Relaxed structures: P63/mmc InSe(0001) on R-3m CdCl2(0001)

1 cell of InSe(0001) on 1 of CdCl2(0001), with [2-1-10] along [1-210]; the film is strained by −4.6% and −4.6% in the plane and +2.7% along its normal. The learned potential PET-MAD placed the film on the substrate, for up to three pairs of terminations. DFT then relaxed up to 6 Å on each side of the interface, with the rest of the substrate held and the rest of the film rigid, and the same atoms of each slab alone.

The interface (4 Cd, 8 Cl, 6 In and 6 Se atoms), relaxed in r2SCAN+rVV10:
24
Lattice="3.8401 0 0 -1.9201 3.3256 0 0 0 60.48" pbc="T T F"
Cl 1.917 1.107 7.102
Cd 1.918 3.325 8.545
Cl -0.002 2.217 9.981
Cl 0 0 12.943
Cd 0 2.217 14.382
Cl 1.92 1.109 15.822
Cl 0 2.217 18.735
Cd 1.92 1.109 20.174
Cl 0 0 21.614
Cl 1.925 1.088 24.56
Cd 1.925 3.305 25.993
Cl 0.005 2.195 27.424
Se 1.927 3.288 30.516
In 0.007 2.179 31.882
In 0.005 2.175 34.656
Se 1.926 3.283 36.024
Se 0.015 2.167 39.193
In 1.935 3.276 40.56
In 1.935 3.279 43.338
Se 0.015 2.171 44.706
Se 1.942 3.275 47.873
In 0.021 2.167 49.241
In 0.028 2.17 52.014
Se -1.891 3.276 53.381

The strained slab of P63/mmc InSe(0001) alone (6 In and 6 Se atoms), relaxed in r2SCAN+rVV10:
12
Lattice="3.8401 0 0 -1.9201 3.3256 0 0 0 36" pbc="T T F"
Se 1.93 3.284 6.568
In 0.009 2.175 7.937
In 0.004 2.17 10.71
Se 1.924 3.279 12.075
Se 0.013 2.163 15.243
In 1.933 3.271 16.611
In 1.933 3.274 19.388
Se 0.013 2.166 20.756
Se 1.94 3.27 23.924
In 0.019 2.162 25.292
In 0.026 2.165 28.065
Se 1.948 3.272 29.432
